Relaxed structures from a DFT study of AlCl3 adsorbed on AlN(10-10), with one NH2 on each top Al and one H on each top N

They can include metastable forms and reference structures, such as a clean host or a free molecule. Learned potentials proposed many of the starting structures, and made any amorphous part.

A slab (Al48H36N60), relaxed in r2SCAN+rVV10 with the first 72 atoms held:
144
Lattice="10.556 0 0 -4.6852 8.7729 0 0 0 31" pbc="T T F"
H 1.182 0.505 5
H 3.92 1.971 5
H 6.657 3.428 5
H -1.161 4.895 5
H 1.577 6.352 5
H 4.315 7.818 5
H 2.739 0.37 5.476
H 5.476 1.83 5.475
H 8.215 3.294 5.476
H 0.396 4.754 5.475
H 3.135 6.218 5.476
H 5.872 7.679 5.476
N 1.778 0.233 5.77
N 4.515 1.695 5.77
N 7.253 3.156 5.771
N -0.566 4.62 5.77
N 2.173 6.081 5.771
N 4.91 7.544 5.77
H 8.093 1.277 6.665
H 0.274 2.738 6.665
H 3.012 4.201 6.665
H 5.75 5.662 6.665
H -2.068 7.125 6.665
H 0.67 8.586 6.665
Al 1.391 0.721 7.49
Al 4.128 2.183 7.49
Al 6.866 3.645 7.49
Al -0.952 5.107 7.49
Al 1.786 6.569 7.49
Al 4.524 8.031 7.49
N 8.298 0.921 7.607
N 0.48 2.384 7.607
N 3.218 3.846 7.607
N 5.955 5.308 7.607
N -1.863 6.77 7.607
N 0.875 8.232 7.607
N 3.023 0.95 8.423
N 5.761 2.412 8.423
N -2.057 3.875 8.423
N 0.681 5.337 8.423
N 3.418 6.799 8.423
N -4.4 8.261 8.423
Al 6.633 0.752 8.457
Al 9.371 2.214 8.457
Al 1.553 3.676 8.457
Al 4.29 5.138 8.457
Al 7.028 6.6 8.457
Al -0.79 8.062 8.457
Al 0.003 0.001 10.213
N 6.924 0.212 10.232
Al 2.741 1.463 10.213
N -0.894 1.674 10.232
Al 5.479 2.925 10.213
N 1.843 3.136 10.232
Al -2.339 4.387 10.213
N 4.581 4.598 10.232
Al 0.398 5.849 10.213
N -3.237 6.06 10.232
Al 3.136 7.311 10.213
N -0.499 7.522 10.232
Al 5.278 0.001 11.131
N 1.648 0.213 11.116
Al 8.016 1.463 11.131
N 4.386 1.676 11.116
Al 0.198 2.925 11.131
N 7.124 3.138 11.116
Al 2.936 4.387 11.131
N -0.695 4.6 11.116
Al 5.673 5.849 11.131
N 2.043 6.062 11.116
Al -2.145 7.311 11.131
N 4.781 7.524 11.116
Al 1.369 0.732 12.905
N 8.295 0.944 12.92
Al 4.107 2.194 12.906
N 0.477 2.406 12.92
Al 6.845 3.656 12.906
N 3.215 3.869 12.92
Al -0.973 5.118 12.906
N 5.953 5.331 12.92
Al 1.764 6.58 12.905
N -1.866 6.793 12.92
Al 4.502 8.042 12.905
N 0.872 8.255 12.92
Al 6.65 0.732 13.822
N 3.015 0.943 13.804
Al -1.168 2.194 13.822
N 5.753 2.405 13.804
Al 1.57 3.656 13.822
N -2.065 3.867 13.804
Al 4.308 5.118 13.822
N 0.673 5.329 13.804
Al -3.511 6.58 13.822
N 3.41 6.791 13.804
Al -0.773 8.043 13.822
N -4.408 8.253 13.804
Al 10.542 0.021 15.579
N 6.933 0.219 15.611
Al 2.724 1.483 15.579
N -0.886 1.681 15.611
Al 5.462 2.945 15.579
N 1.852 3.143 15.612
Al 8.2 4.407 15.579
N 4.59 4.606 15.611
Al 0.382 5.869 15.579
N -3.228 6.067 15.612
Al 3.119 7.332 15.579
N -0.49 7.529 15.611
N 1.651 0.19 16.427
N 4.389 1.653 16.427
N 7.127 3.115 16.428
N -0.691 4.577 16.427
N 2.047 6.039 16.428
N 4.784 7.501 16.427
Al 8.037 1.452 16.544
Al 0.219 2.914 16.544
Al 2.957 4.376 16.544
Al 5.695 5.838 16.544
Al -2.124 7.301 16.544
Al 0.614 8.763 16.544
H 1.446 0.545 17.37
H 4.183 2.009 17.369
H 6.921 3.469 17.37
H -0.898 4.934 17.369
H 1.84 6.395 17.37
H 4.578 7.857 17.37
N 8.424 0.962 18.264
N 0.605 2.425 18.264
N 3.344 3.885 18.264
N 6.08 5.35 18.264
N -1.735 6.811 18.263
N 0.999 8.275 18.264
H 9.386 1.1 18.558
H 1.567 2.561 18.56
H 4.306 4.027 18.558
H 7.043 5.483 18.557
H -0.775 6.953 18.559
H 1.96 8.411 18.561
H 7.829 1.237 19.034
H 0.009 2.698 19.034
H 2.748 4.16 19.033
H 5.488 5.63 19.035
H -2.333 7.078 19.034
H 0.402 8.55 19.033

A slab (Al48H36N60), relaxed in r2SCAN+rVV10 with the first 72 atoms held:
144
Lattice="10.556 0 0 -4.6852 8.7729 0 0 0 31" pbc="T T F"
H 1.182 0.505 5
H 3.92 1.971 5
H 6.657 3.428 5
H -1.161 4.895 5
H 1.577 6.352 5
H 4.315 7.818 5
H 2.739 0.37 5.476
H 5.476 1.83 5.475
H 8.215 3.294 5.476
H 0.396 4.754 5.475
H 3.135 6.218 5.476
H 5.872 7.679 5.476
N 1.778 0.233 5.77
N 4.515 1.695 5.77
N 7.253 3.156 5.771
N -0.566 4.62 5.77
N 2.173 6.081 5.771
N 4.91 7.544 5.77
H 8.093 1.277 6.665
H 0.274 2.738 6.665
H 3.012 4.201 6.665
H 5.75 5.662 6.665
H -2.068 7.125 6.665
H 0.67 8.586 6.665
Al 1.391 0.721 7.49
Al 4.128 2.183 7.49
Al 6.866 3.645 7.49
Al -0.952 5.107 7.49
Al 1.786 6.569 7.49
Al 4.524 8.031 7.49
N 8.298 0.921 7.607
N 0.48 2.384 7.607
N 3.218 3.846 7.607
N 5.955 5.308 7.607
N -1.863 6.77 7.607
N 0.875 8.232 7.607
N 3.023 0.95 8.423
N 5.761 2.412 8.423
N -2.057 3.875 8.423
N 0.681 5.337 8.423
N 3.418 6.799 8.423
N -4.4 8.261 8.423
Al 6.633 0.752 8.457
Al 9.371 2.214 8.457
Al 1.553 3.676 8.457
Al 4.29 5.138 8.457
Al 7.028 6.6 8.457
Al -0.79 8.062 8.457
Al 0.003 0.001 10.213
N 6.924 0.212 10.232
Al 2.741 1.463 10.213
N -0.894 1.674 10.232
Al 5.479 2.925 10.213
N 1.843 3.136 10.232
Al -2.339 4.387 10.213
N 4.581 4.598 10.232
Al 0.398 5.849 10.213
N -3.237 6.06 10.232
Al 3.136 7.311 10.213
N -0.499 7.522 10.232
Al 5.278 0.001 11.131
N 1.648 0.213 11.116
Al 8.016 1.463 11.131
N 4.386 1.676 11.116
Al 0.198 2.925 11.131
N 7.124 3.138 11.116
Al 2.936 4.387 11.131
N -0.695 4.6 11.116
Al 5.673 5.849 11.131
N 2.043 6.062 11.116
Al -2.145 7.311 11.131
N 4.781 7.524 11.116
Al 1.369 0.732 12.906
N 8.295 0.944 12.92
Al 4.107 2.194 12.906
N 0.477 2.406 12.92
Al 6.845 3.656 12.906
N 3.215 3.869 12.92
Al -0.973 5.118 12.906
N 5.953 5.331 12.92
Al 1.765 6.58 12.906
N -1.866 6.793 12.92
Al 4.502 8.043 12.906
N 0.872 8.255 12.92
Al 6.65 0.732 13.823
N 3.015 0.943 13.805
Al -1.168 2.194 13.822
N 5.753 2.405 13.805
Al 1.57 3.656 13.822
N -2.065 3.867 13.805
Al 4.308 5.118 13.823
N 0.673 5.329 13.804
Al -3.511 6.58 13.823
N 3.411 6.792 13.805
Al -0.773 8.043 13.822
N -4.408 8.254 13.805
Al 10.543 0.021 15.58
N 6.932 0.219 15.612
Al 2.724 1.484 15.58
N -0.885 1.682 15.612
Al 5.463 2.946 15.58
N 1.852 3.144 15.612
Al 8.2 4.407 15.58
N 4.59 4.606 15.612
Al 0.383 5.87 15.579
N -3.228 6.068 15.612
Al 3.12 7.332 15.58
N -0.49 7.53 15.612
N 1.652 0.191 16.428
N 4.389 1.654 16.429
N 7.128 3.115 16.429
N -0.691 4.577 16.428
N 2.047 6.04 16.43
N 4.785 7.502 16.429
Al 8.038 1.452 16.544
Al 0.218 2.914 16.546
Al 2.957 4.377 16.544
Al 5.695 5.838 16.546
Al -2.123 7.301 16.544
Al 0.613 8.764 16.545
H 1.445 0.548 17.37
H 4.182 2.01 17.371
H 6.921 3.472 17.371
H -0.896 4.935 17.37
H 1.839 6.399 17.371
H 4.579 7.857 17.372
N 8.422 0.962 18.264
N 0.607 2.423 18.264
N 3.34 3.885 18.264
N 6.083 5.348 18.264
N -1.74 6.812 18.264
N 1.003 8.272 18.264
H 9.384 1.094 18.559
H 1.567 2.568 18.56
H 4.301 4.021 18.56
H 7.045 5.491 18.557
H -0.778 6.943 18.562
H 1.965 8.417 18.554
H 7.828 1.242 19.033
H 0.008 2.691 19.034
H 2.745 4.171 19.03
H 5.487 5.616 19.036
H -2.336 7.091 19.033
H 0.41 8.542 19.036
